Relaxed structures from a DFT study of CCCC adsorbed on Al-terminated Al3Ti(110)

They can include metastable forms and reference structures, such as a clean host or a free molecule. Learned potentials proposed many of the starting structures, and made any amorphous part.

A slab (Al66C4Ti18), relaxed in rev-vdW-DF2 with the first 48 atoms held:
88
Lattice="10.842 0 0 -2.7105 12.9145 0 0 0 22.5" pbc="T T F"
Al 1.355 2.152 6
Al 4.066 2.152 6
Al 6.776 2.152 6
Al 9.487 2.152 6
Al -1.355 6.457 6
Al 1.355 6.457 6
Al 4.066 6.457 6
Al 6.776 6.457 6
Al -1.355 10.762 6
Al 1.355 10.762 6
Al 4.066 10.762 6
Al 6.776 10.762 6
Al 0 0 7.355
Ti 2.711 0 7.355
Al 5.421 0 7.355
Ti 8.132 0 7.355
Ti 0 4.305 7.355
Al 2.71 4.305 7.355
Ti 5.421 4.305 7.355
Al 8.132 4.305 7.355
Al 0 8.61 7.355
Ti 2.711 8.61 7.355
Al 5.421 8.61 7.355
Ti 8.131 8.61 7.355
Al 1.355 2.152 8.71
Al 4.066 2.152 8.71
Al 6.776 2.152 8.71
Al 9.487 2.152 8.71
Al -1.355 6.457 8.71
Al 1.355 6.457 8.71
Al 4.066 6.457 8.71
Al 6.776 6.457 8.71
Al -1.355 10.762 8.71
Al 1.355 10.762 8.71
Al 4.066 10.762 8.71
Al 6.776 10.762 8.71
Ti 0 0 10.066
Al 2.711 0 10.066
Ti 5.421 0 10.066
Al 8.132 0 10.066
Al 0 4.305 10.066
Ti 2.71 4.305 10.066
Al 5.421 4.305 10.066
Ti 8.132 4.305 10.066
Ti 0 8.61 10.066
Al 2.711 8.61 10.066
Ti 5.421 8.61 10.066
Al 8.131 8.61 10.066
Al 6.771 2.141 11.396
Al 9.49 2.139 11.395
Al 1.362 2.193 11.4
Al 4.059 2.192 11.401
Al -1.354 6.46 11.408
Al 1.353 6.464 11.403
Al 4.07 6.463 11.401
Al 6.772 6.459 11.405
Al 4.074 10.753 11.385
Al 6.766 10.751 11.386
Al -1.354 10.739 11.462
Al 1.352 10.741 11.462
Ti 5.419 12.911 12.746
Ti 2.709 0.049 12.774
Ti -0.01 4.3 12.798
Ti 5.429 4.295 12.794
Ti 2.722 8.621 12.783
Ti 8.118 8.625 12.786
Al 2.708 4.373 12.935
Al 8.132 4.406 12.942
Al 0.001 8.607 12.925
Al 5.419 8.592 12.932
Al 2.83 12.91 12.861
Al 8.01 12.906 12.862
Al 6.818 2.223 14.044
Al 9.443 2.223 14.043
Al 4.125 10.739 14.028
Al 6.713 10.737 14.032
Al -1.351 6.494 14.075
Al 1.353 6.479 14.069
Al 4.068 6.47 14.064
Al 6.768 6.481 14.068
Al 1.303 2.326 14.153
Al 4.116 2.33 14.155
C 1.242 0.368 14.307
C 4.176 0.373 14.309
Al -1.503 10.415 14.371
Al 1.502 10.419 14.364
C -0.726 12.194 14.81
C 0.725 12.197 14.809

A slab (Al66C4Ti18), relaxed in rev-vdW-DF2 with the first 48 atoms held:
88
Lattice="10.842 0 0 -2.7105 12.9145 0 0 0 22.5" pbc="T T F"
Al 1.355 2.152 6
Al 4.066 2.152 6
Al 6.776 2.152 6
Al 9.487 2.152 6
Al -1.355 6.457 6
Al 1.355 6.457 6
Al 4.066 6.457 6
Al 6.776 6.457 6
Al -1.355 10.762 6
Al 1.355 10.762 6
Al 4.066 10.762 6
Al 6.776 10.762 6
Al 0 0 7.355
Ti 2.711 0 7.355
Al 5.421 0 7.355
Ti 8.132 0 7.355
Ti 0 4.305 7.355
Al 2.71 4.305 7.355
Ti 5.421 4.305 7.355
Al 8.132 4.305 7.355
Al 0 8.61 7.355
Ti 2.711 8.61 7.355
Al 5.421 8.61 7.355
Ti 8.131 8.61 7.355
Al 1.355 2.152 8.71
Al 4.066 2.152 8.71
Al 6.776 2.152 8.71
Al 9.487 2.152 8.71
Al -1.355 6.457 8.71
Al 1.355 6.457 8.71
Al 4.066 6.457 8.71
Al 6.776 6.457 8.71
Al -1.355 10.762 8.71
Al 1.355 10.762 8.71
Al 4.066 10.762 8.71
Al 6.776 10.762 8.71
Ti 0 0 10.066
Al 2.711 0 10.066
Ti 5.421 0 10.066
Al 8.132 0 10.066
Al 0 4.305 10.066
Ti 2.71 4.305 10.066
Al 5.421 4.305 10.066
Ti 8.132 4.305 10.066
Ti 0 8.61 10.066
Al 2.711 8.61 10.066
Ti 5.421 8.61 10.066
Al 8.131 8.61 10.066
Al 1.365 2.158 11.419
Al 4.065 2.197 11.401
Al 6.804 2.185 11.437
Al 9.506 2.152 11.413
Al 6.781 6.448 11.405
Al -1.354 6.46 11.414
Al 1.354 6.454 11.401
Al 4.071 6.456 11.403
Al 1.334 10.721 11.409
Al -1.371 10.765 11.413
Al 6.767 10.775 11.441
Al 4.072 10.723 11.451
Al 5.489 -0.001 12.501
Ti -0.01 4.321 12.774
Ti 5.406 4.289 12.816
Ti 2.693 8.608 12.781
Ti 8.142 8.617 12.791
Al 0.056 0.039 12.941
Al 2.678 4.365 12.934
Al 8.135 4.372 12.943
Al 5.46 8.541 12.869
Ti 5.427 12.893 12.893
Ti 2.883 0.046 12.993
Al -0.011 8.597 12.974
Al 4.014 2.247 14.138
Al 9.468 2.218 14.061
Al 1.305 2.253 14.082
Al 4.053 6.442 14.073
Al 1.336 6.476 14.064
Al 6.77 6.46 14.081
Al 9.478 6.473 14.076
Al -1.305 10.742 14.071
Al 6.89 10.707 14.135
Al 6.76 2.269 14.183
Al 4.013 10.275 14.245
Al 1.362 10.795 14.156
C 4.548 0.074 14.264
C 5.969 0.343 14.586
C 5.402 11.697 14.904
C 4.267 12.355 14.887

A slab (Al66C4Ti18), relaxed in rev-vdW-DF2 with the first 48 atoms held:
88
Lattice="10.842 0 0 -2.7105 12.9145 0 0 0 22.5" pbc="T T F"
Al 1.355 2.152 6
Al 4.066 2.152 6
Al 6.776 2.152 6
Al 9.487 2.152 6
Al -1.355 6.457 6
Al 1.355 6.457 6
Al 4.066 6.457 6
Al 6.776 6.457 6
Al -1.355 10.762 6
Al 1.355 10.762 6
Al 4.066 10.762 6
Al 6.776 10.762 6
Al 0 0 7.355
Ti 2.711 0 7.355
Al 5.421 0 7.355
Ti 8.132 0 7.355
Ti 0 4.305 7.355
Al 2.71 4.305 7.355
Ti 5.421 4.305 7.355
Al 8.132 4.305 7.355
Al 0 8.61 7.355
Ti 2.711 8.61 7.355
Al 5.421 8.61 7.355
Ti 8.131 8.61 7.355
Al 1.355 2.152 8.71
Al 4.066 2.152 8.71
Al 6.776 2.152 8.71
Al 9.487 2.152 8.71
Al -1.355 6.457 8.71
Al 1.355 6.457 8.71
Al 4.066 6.457 8.71
Al 6.776 6.457 8.71
Al -1.355 10.762 8.71
Al 1.355 10.762 8.71
Al 4.066 10.762 8.71
Al 6.776 10.762 8.71
Ti 0 0 10.066
Al 2.711 0 10.066
Ti 5.421 0 10.066
Al 8.132 0 10.066
Al 0 4.305 10.066
Ti 2.71 4.305 10.066
Al 5.421 4.305 10.066
Ti 8.132 4.305 10.066
Ti 0 8.61 10.066
Al 2.711 8.61 10.066
Ti 5.421 8.61 10.066
Al 8.131 8.61 10.066
Al 1.327 2.099 11.407
Al 4.081 2.102 11.4
Al 6.777 2.145 11.397
Al 9.462 2.135 11.407
Al -1.35 6.44 11.424
Al 1.375 6.513 11.44
Al 4.081 6.486 11.421
Al 6.788 6.454 11.424
Al -1.353 10.767 11.414
Al 1.359 10.769 11.396
Al 4.069 10.775 11.396
Al 6.784 10.768 11.412
Al 2.585 4.149 12.622
Ti 2.753 8.646 12.741
Ti 2.712 0.01 12.823
Ti 8.163 8.599 12.792
Al 0.008 8.676 12.849
Ti 5.418 12.893 12.778
Ti -0.038 4.282 12.904
Ti 5.367 4.294 12.853
Al 8.092 4.272 12.931
Al 5.474 8.668 12.937
Al 2.72 12.89 12.97
Al 8.119 12.858 12.96
Al 6.778 2.079 14.047
Al 1.284 2.078 14.095
Al 9.438 2.063 14.069
Al 4.048 2.172 14.133
Al 6.814 6.494 14.089
Al 9.463 6.472 14.103
Al 4.096 10.749 14.056
Al -1.34 10.755 14.08
Al 1.381 10.758 14.059
Al 6.801 10.752 14.083
C 3.838 4.353 14.209
Al 4.168 6.508 14.167
Al 1.61 7.043 14.398
C 1.353 4.773 14.523
C 0.249 5.599 14.658
C 2.736 5.024 14.769

A slab (Al66C4Ti18), relaxed in rev-vdW-DF2 with the first 48 atoms held:
88
Lattice="10.842 0 0 -2.7105 12.9145 0 0 0 22.5" pbc="T T F"
Al 1.355 2.152 6
Al 4.066 2.152 6
Al 6.776 2.152 6
Al 9.487 2.152 6
Al -1.355 6.457 6
Al 1.355 6.457 6
Al 4.066 6.457 6
Al 6.776 6.457 6
Al -1.355 10.762 6
Al 1.355 10.762 6
Al 4.066 10.762 6
Al 6.776 10.762 6
Al 0 0 7.355
Ti 2.711 0 7.355
Al 5.421 0 7.355
Ti 8.132 0 7.355
Ti 0 4.305 7.355
Al 2.71 4.305 7.355
Ti 5.421 4.305 7.355
Al 8.132 4.305 7.355
Al 0 8.61 7.355
Ti 2.711 8.61 7.355
Al 5.421 8.61 7.355
Ti 8.131 8.61 7.355
Al 1.355 2.152 8.71
Al 4.066 2.152 8.71
Al 6.776 2.152 8.71
Al 9.487 2.152 8.71
Al -1.355 6.457 8.71
Al 1.355 6.457 8.71
Al 4.066 6.457 8.71
Al 6.776 6.457 8.71
Al -1.355 10.762 8.71
Al 1.355 10.762 8.71
Al 4.066 10.762 8.71
Al 6.776 10.762 8.71
Ti 0 0 10.066
Al 2.711 0 10.066
Ti 5.421 0 10.066
Al 8.132 0 10.066
Al 0 4.305 10.066
Ti 2.71 4.305 10.066
Al 5.421 4.305 10.066
Ti 8.132 4.305 10.066
Ti 0 8.61 10.066
Al 2.711 8.61 10.066
Ti 5.421 8.61 10.066
Al 8.131 8.61 10.066
Al 9.485 2.143 11.404
Al 1.343 2.181 11.404
Al 4.066 2.161 11.448
Al 6.778 2.17 11.408
Al 1.356 6.434 11.404
Al 4.066 6.439 11.397
Al 9.483 6.45 11.409
Al 6.778 6.464 11.401
Al -1.387 10.761 11.388
Al 4.049 10.756 11.393
Al 6.764 10.764 11.418
Al 1.333 10.738 11.555
Ti 2.655 0.066 12.801
Ti -0.017 4.297 12.783
Ti 5.428 4.326 12.778
Ti 2.748 8.499 12.787
Ti 8.152 8.614 12.791
Ti 5.387 12.904 12.772
Al 10.759 0.015 12.904
Al 5.455 0.073 12.891
Al 2.702 4.307 12.875
Al -0.002 8.506 12.878
Al 5.453 8.573 12.937
Al 8.125 4.313 12.962
C 1.326 11.671 13.456
Al 4.117 10.769 14.036
Al 6.78 2.144 14.074
Al 9.4 2.142 14.063
Al 1.175 2.285 14.125
Al 1.352 6.398 14.073
Al 4.097 6.428 14.059
Al 6.802 6.443 14.06
Al 9.488 6.44 14.075
Al -1.433 10.654 14.085
Al 6.763 10.773 14.079
Al 4.173 2.369 14.173
Al 1.616 10.028 14.594
C 0.301 11.655 14.607
C 2.675 1.3 15.005
C 2.843 0.018 15.093

A slab (Al66C4Ti18), relaxed in rev-vdW-DF2 with the first 48 atoms held:
88
Lattice="10.842 0 0 -2.7105 12.9145 0 0 0 22.5" pbc="T T F"
Al 1.355 2.152 6
Al 4.066 2.152 6
Al 6.776 2.152 6
Al 9.487 2.152 6
Al -1.355 6.457 6
Al 1.355 6.457 6
Al 4.066 6.457 6
Al 6.776 6.457 6
Al -1.355 10.762 6
Al 1.355 10.762 6
Al 4.066 10.762 6
Al 6.776 10.762 6
Al 0 0 7.355
Ti 2.711 0 7.355
Al 5.421 0 7.355
Ti 8.132 0 7.355
Ti 0 4.305 7.355
Al 2.71 4.305 7.355
Ti 5.421 4.305 7.355
Al 8.132 4.305 7.355
Al 0 8.61 7.355
Ti 2.711 8.61 7.355
Al 5.421 8.61 7.355
Ti 8.131 8.61 7.355
Al 1.355 2.152 8.71
Al 4.066 2.152 8.71
Al 6.776 2.152 8.71
Al 9.487 2.152 8.71
Al -1.355 6.457 8.71
Al 1.355 6.457 8.71
Al 4.066 6.457 8.71
Al 6.776 6.457 8.71
Al -1.355 10.762 8.71
Al 1.355 10.762 8.71
Al 4.066 10.762 8.71
Al 6.776 10.762 8.71
Ti 0 0 10.066
Al 2.711 0 10.066
Ti 5.421 0 10.066
Al 8.132 0 10.066
Al 0 4.305 10.066
Ti 2.71 4.305 10.066
Al 5.421 4.305 10.066
Ti 8.132 4.305 10.066
Ti 0 8.61 10.066
Al 2.711 8.61 10.066
Ti 5.421 8.61 10.066
Al 8.131 8.61 10.066
Al 1.362 2.147 11.388
Al 4.065 2.152 11.387
Al 6.768 2.158 11.388
Al 9.486 2.152 11.391
Al 1.345 6.467 11.402
Al 4.073 6.469 11.4
Al 1.347 10.751 11.4
Al 4.075 10.752 11.402
Al -1.348 6.466 11.501
Al 6.77 6.467 11.496
Al -1.35 10.752 11.496
Al 6.768 10.753 11.5
Ti 2.739 0.037 12.734
Ti 8.101 0.058 12.749
Ti 0.027 4.247 12.749
Ti 5.389 4.268 12.734
Al 0.002 0.075 12.801
Al 8.126 4.23 12.801
Ti 2.709 8.61 12.787
Al 5.417 0.025 12.934
Al 2.71 4.279 12.934
Al -0.002 8.611 12.955
Al 5.421 8.608 12.955
Ti 8.13 8.61 13.654
Al 4.064 2.152 14.041
Al 1.399 6.439 14.043
Al 4.013 6.441 14.044
Al 1.404 10.778 14.044
Al 4.018 10.78 14.043
Al 1.376 2.134 14.054
Al 6.751 2.17 14.053
Al 9.485 2.153 14.07
Al -1.16 6.012 14.277
Al 6.574 6.025 14.27
Al -1.157 11.195 14.27
Al 6.577 11.207 14.275
C 8.129 6.745 15.146
C 8.13 10.474 15.145
C 8.13 7.976 15.723
C 8.129 9.243 15.723
